Relaxed structures from a DFT study of atomic Cl adsorbed on Al-terminated θ-CuAl2(001) precovered with 5.5 Cl per nm²

They can include metastable forms and reference structures, such as a clean host or a free molecule. Learned potentials proposed many of the starting structures, and made any amorphous part.

A slab (Al64Cl9Cu24), relaxed in rev-vdW-DF2 with the first 48 atoms held:
97
Lattice="12.0884 0 0 0 12.0884 0 0 0 22.5" pbc="T T F"
Al 3.979 0.957 6
Al 10.023 0.957 6
Al 0.957 2.065 6
Al 7.001 2.065 6
Al 5.088 3.979 6
Al 11.132 3.979 6
Al 2.065 5.088 6
Al 8.11 5.088 6
Al 3.979 7.001 6
Al 10.023 7.001 6
Al 0.957 8.11 6
Al 7.001 8.11 6
Al 5.088 10.023 6
Al 11.132 10.023 6
Al 2.065 11.132 6
Al 8.11 11.132 6
Cu 0 0 7.218
Cu 6.044 0 7.218
Cu 3.022 3.022 7.218
Cu 9.066 3.022 7.218
Cu 0 6.044 7.218
Cu 6.044 6.044 7.218
Cu 3.022 9.066 7.218
Cu 9.066 9.066 7.218
Al 2.065 0.957 8.435
Al 8.11 0.957 8.435
Al 5.088 2.065 8.435
Al 11.132 2.065 8.435
Al 0.957 3.979 8.435
Al 7.001 3.979 8.435
Al 3.979 5.088 8.435
Al 10.023 5.088 8.435
Al 2.065 7.001 8.435
Al 8.11 7.001 8.435
Al 5.088 8.11 8.435
Al 11.132 8.11 8.435
Al 0.957 10.023 8.435
Al 7.001 10.023 8.435
Al 3.979 11.132 8.435
Al 10.023 11.132 8.435
Cu 0 0 9.653
Cu 6.044 0 9.653
Cu 3.022 3.022 9.653
Cu 9.066 3.022 9.653
Cu 0 6.044 9.653
Cu 6.044 6.044 9.653
Cu 3.022 9.066 9.653
Cu 9.066 9.066 9.653
Al 6.92 2.139 10.694
Al 11.203 3.921 10.697
Al 2.124 11.197 10.688
Al 8.154 11.215 10.745
Al 9.986 6.924 10.777
Al 3.945 6.965 10.847
Al 6.939 8.147 10.767
Al 5.07 10.013 10.845
Al 11.218 9.976 10.773
Al 3.996 1.006 10.893
Al 10.015 0.996 10.851
Al 1.012 2.039 10.898
Al 5.007 4.026 10.912
Al 2.067 5.041 10.887
Al 8.094 5.063 10.867
Al 1.02 8.101 10.881
Cu 12.056 0.034 12.107
Cu 9.054 3.031 12.111
Cu 0.056 6.064 12.127
Cu 3.057 9.046 12.101
Cu 9.092 9.055 12.121
Cu 6.001 12.076 12.091
Cu 6.016 6.067 12.182
Cu 3.002 2.966 12.255
Al 8.16 6.942 12.939
Al 11.207 8.163 12.932
Al 6.984 9.999 12.885
Al 9.939 11.207 12.909
Al 11.282 2.236 13.024
Al 6.823 3.825 13.04
Al 3.817 11.256 13.032
Al 1.246 10.339 13.148
Al 7.742 1.267 13.181
Al 10.373 4.795 13.175
Al 2.167 6.876 13.192
Al 4.062 4.932 13.417
Al 1.88 1.01 13.493
Al 4.976 1.87 13.494
Al 1.082 4.152 13.487
Al 4.756 7.83 13.464
Cl 8.965 0.106 14.823
Cl 9.163 5.948 14.832
Cl 0.031 9.21 14.827
Cl 6.203 9.167 14.859
Cl 3.265 7.701 15.268
Cl 4.913 4.575 15.421
Cl 4.796 1 15.498
Cl 1.121 1.193 15.529
Cl 1.172 4.816 15.563

A slab (Al64Cl9Cu24), relaxed in rev-vdW-DF2 with the first 48 atoms held:
97
Lattice="12.0884 0 0 0 12.0884 0 0 0 22.5" pbc="T T F"
Al 3.979 0.957 6
Al 10.023 0.957 6
Al 0.957 2.065 6
Al 7.001 2.065 6
Al 5.088 3.979 6
Al 11.132 3.979 6
Al 2.065 5.088 6
Al 8.11 5.088 6
Al 3.979 7.001 6
Al 10.023 7.001 6
Al 0.957 8.11 6
Al 7.001 8.11 6
Al 5.088 10.023 6
Al 11.132 10.023 6
Al 2.065 11.132 6
Al 8.11 11.132 6
Cu 0 0 7.218
Cu 6.044 0 7.218
Cu 3.022 3.022 7.218
Cu 9.066 3.022 7.218
Cu 0 6.044 7.218
Cu 6.044 6.044 7.218
Cu 3.022 9.066 7.218
Cu 9.066 9.066 7.218
Al 2.065 0.957 8.435
Al 8.11 0.957 8.435
Al 5.088 2.065 8.435
Al 11.132 2.065 8.435
Al 0.957 3.979 8.435
Al 7.001 3.979 8.435
Al 3.979 5.088 8.435
Al 10.023 5.088 8.435
Al 2.065 7.001 8.435
Al 8.11 7.001 8.435
Al 5.088 8.11 8.435
Al 11.132 8.11 8.435
Al 0.957 10.023 8.435
Al 7.001 10.023 8.435
Al 3.979 11.132 8.435
Al 10.023 11.132 8.435
Cu 0 0 9.653
Cu 6.044 0 9.653
Cu 3.022 3.022 9.653
Cu 9.066 3.022 9.653
Cu 0 6.044 9.653
Cu 6.044 6.044 9.653
Cu 3.022 9.066 9.653
Cu 9.066 9.066 9.653
Al 2.124 5.153 10.689
Al 8.155 5.172 10.747
Al 6.921 8.182 10.694
Al 11.202 9.967 10.698
Al 3.944 0.92 10.848
Al 9.986 0.879 10.776
Al 6.938 2.104 10.767
Al 11.219 3.932 10.773
Al 5.07 3.97 10.846
Al 1.02 2.057 10.882
Al 10.015 7.04 10.851
Al 3.996 7.051 10.894
Al 1.013 8.084 10.9
Al 5.008 10.07 10.91
Al 2.067 11.086 10.888
Al 8.094 11.107 10.866
Cu 0.058 0.019 12.129
Cu 3.056 3.005 12.1
Cu 9.091 3.012 12.122
Cu 6.001 6.033 12.091
Cu 12.057 6.079 12.108
Cu 9.055 9.076 12.112
Cu 6.018 0.024 12.18
Cu 3.003 9.012 12.258
Al 8.163 0.897 12.938
Al 11.207 2.118 12.931
Al 6.982 3.956 12.886
Al 9.94 5.164 12.91
Al 3.815 5.216 13.032
Al 11.282 8.281 13.025
Al 6.823 9.871 13.042
Al 1.244 4.295 13.149
Al 2.167 0.834 13.196
Al 7.74 7.313 13.182
Al 10.379 10.837 13.181
Al 4.065 10.979 13.418
Al 4.752 1.783 13.459
Al 1.878 7.057 13.498
Al 4.976 7.918 13.494
Al 1.085 10.196 13.49
Cl 0.027 3.166 14.827
Cl 8.961 6.149 14.823
Cl 9.166 11.991 14.833
Cl 6.193 3.12 14.857
Cl 3.252 1.658 15.266
Cl 4.93 10.624 15.419
Cl 4.798 7.044 15.497
Cl 1.115 7.236 15.535
Cl 1.177 10.859 15.567

A slab (Al64Cl9Cu24), relaxed in rev-vdW-DF2 with the first 48 atoms held:
97
Lattice="12.0884 0 0 0 12.0884 0 0 0 22.5" pbc="T T F"
Al 3.979 0.957 6
Al 10.023 0.957 6
Al 0.957 2.065 6
Al 7.001 2.065 6
Al 5.088 3.979 6
Al 11.132 3.979 6
Al 2.065 5.088 6
Al 8.11 5.088 6
Al 3.979 7.001 6
Al 10.023 7.001 6
Al 0.957 8.11 6
Al 7.001 8.11 6
Al 5.088 10.023 6
Al 11.132 10.023 6
Al 2.065 11.132 6
Al 8.11 11.132 6
Cu 0 0 7.218
Cu 6.044 0 7.218
Cu 3.022 3.022 7.218
Cu 9.066 3.022 7.218
Cu 0 6.044 7.218
Cu 6.044 6.044 7.218
Cu 3.022 9.066 7.218
Cu 9.066 9.066 7.218
Al 2.065 0.957 8.435
Al 8.11 0.957 8.435
Al 5.088 2.065 8.435
Al 11.132 2.065 8.435
Al 0.957 3.979 8.435
Al 7.001 3.979 8.435
Al 3.979 5.088 8.435
Al 10.023 5.088 8.435
Al 2.065 7.001 8.435
Al 8.11 7.001 8.435
Al 5.088 8.11 8.435
Al 11.132 8.11 8.435
Al 0.957 10.023 8.435
Al 7.001 10.023 8.435
Al 3.979 11.132 8.435
Al 10.023 11.132 8.435
Cu 0 0 9.653
Cu 6.044 0 9.653
Cu 3.022 3.022 9.653
Cu 9.066 3.022 9.653
Cu 0 6.044 9.653
Cu 6.044 6.044 9.653
Cu 3.022 9.066 9.653
Cu 9.066 9.066 9.653
Al 5.153 3.92 10.688
Al 9.966 6.93 10.697
Al 5.171 9.978 10.745
Al 8.182 11.212 10.695
Al 3.968 0.974 10.846
Al 0.92 2.1 10.846
Al 3.932 6.914 10.773
Al 0.88 8.146 10.777
Al 2.103 11.194 10.767
Al 10.07 1.037 10.912
Al 7.05 2.048 10.894
Al 11.085 3.977 10.889
Al 2.056 5.024 10.882
Al 8.083 5.032 10.898
Al 7.04 8.118 10.851
Al 11.107 10.039 10.866
Cu 6.032 0.043 12.091
Cu 3.002 2.987 12.101
Cu 0.019 5.989 12.127
Cu 6.078 6.077 12.107
Cu 3.011 9.041 12.121
Cu 9.075 9.079 12.111
Cu 0.023 0.029 12.182
Cu 9.011 3.042 12.255
Al 2.118 6.925 12.932
Al 5.164 8.194 12.909
Al 0.897 9.972 12.939
Al 3.955 11.148 12.885
Al 5.212 2.227 13.032
Al 8.28 6.851 13.023
Al 9.87 11.309 13.041
Al 4.294 4.799 13.148
Al 0.831 3.878 13.193
Al 10.838 7.761 13.176
Al 7.312 10.392 13.182
Al 10.976 1.982 13.418
Al 7.916 1.068 13.495
Al 1.785 1.29 13.463
Al 7.055 4.165 13.493
Al 10.195 4.963 13.487
Cl 3.166 6.015 14.827
Cl 11.993 8.971 14.832
Cl 6.151 9.168 14.823
Cl 3.122 11.932 14.859
Cl 1.657 2.784 15.267
Cl 10.619 1.133 15.422
Cl 7.043 1.246 15.498
Cl 7.235 4.924 15.529
Cl 10.859 4.871 15.562

A slab (Al64Cl9Cu24), relaxed in rev-vdW-DF2 with the first 48 atoms held:
97
Lattice="12.0884 0 0 0 12.0884 0 0 0 22.5" pbc="T T F"
Al 3.979 0.957 6
Al 10.023 0.957 6
Al 0.957 2.065 6
Al 7.001 2.065 6
Al 5.088 3.979 6
Al 11.132 3.979 6
Al 2.065 5.088 6
Al 8.11 5.088 6
Al 3.979 7.001 6
Al 10.023 7.001 6
Al 0.957 8.11 6
Al 7.001 8.11 6
Al 5.088 10.023 6
Al 11.132 10.023 6
Al 2.065 11.132 6
Al 8.11 11.132 6
Cu 0 0 7.218
Cu 6.044 0 7.218
Cu 3.022 3.022 7.218
Cu 9.066 3.022 7.218
Cu 0 6.044 7.218
Cu 6.044 6.044 7.218
Cu 3.022 9.066 7.218
Cu 9.066 9.066 7.218
Al 2.065 0.957 8.435
Al 8.11 0.957 8.435
Al 5.088 2.065 8.435
Al 11.132 2.065 8.435
Al 0.957 3.979 8.435
Al 7.001 3.979 8.435
Al 3.979 5.088 8.435
Al 10.023 5.088 8.435
Al 2.065 7.001 8.435
Al 8.11 7.001 8.435
Al 5.088 8.11 8.435
Al 11.132 8.11 8.435
Al 0.957 10.023 8.435
Al 7.001 10.023 8.435
Al 3.979 11.132 8.435
Al 10.023 11.132 8.435
Cu 0 0 9.653
Cu 6.044 0 9.653
Cu 3.022 3.022 9.653
Cu 9.066 3.022 9.653
Cu 0 6.044 9.653
Cu 6.044 6.044 9.653
Cu 3.022 9.066 9.653
Cu 9.066 9.066 9.653
Al 6.913 2.148 10.685
Al 11.211 3.917 10.67
Al 2.095 11.169 10.725
Al 9.983 0.95 10.838
Al 9.973 6.938 10.798
Al 0.991 8.121 10.845
Al 5.092 9.993 10.767
Al 11.191 9.988 10.758
Al 3.959 0.977 10.944
Al 1.014 2.034 10.876
Al 2.094 5.086 10.858
Al 8.112 5.096 10.882
Al 4.023 7.009 10.867
Al 7.012 8.084 10.865
Al 8.087 11.132 10.855
Al 5.005 4.051 10.953
Cu 6.004 0.003 12.068
Cu 12.061 0.027 12.118
Cu 9.062 3.025 12.082
Cu 0.051 6.099 12.101
Cu 3.04 9.085 12.098
Cu 9.031 9.033 12.155
Cu 2.995 3.008 12.256
Cu 6.09 6.082 12.263
Al 9.958 11.174 12.939
Al 11.285 2.268 12.985
Al 6.885 3.84 13.049
Al 2.256 6.879 13.042
Al 11.187 8.2 12.952
Al 6.733 9.928 13.021
Al 10.324 4.854 13.093
Al 7.775 1.249 13.151
Al 3.98 11.226 13.233
Al 1.379 10.454 13.261
Al 5.01 1.941 13.448
Al 1.876 1.069 13.478
Al 1.054 4.203 13.499
Al 4.083 4.987 13.489
Al 4.869 8.047 13.5
Al 7.838 7.353 13.609
Cl 8.954 0.09 14.814
Cl 0.164 9.183 14.817
Cl 9.256 5.738 14.854
Cl 4.686 0.613 15.284
Cl 1.182 1.292 15.534
Cl 4.754 4.315 15.472
Cl 4.09 8.012 15.538
Cl 7.635 8.424 15.53
Cl 1.132 4.92 15.55
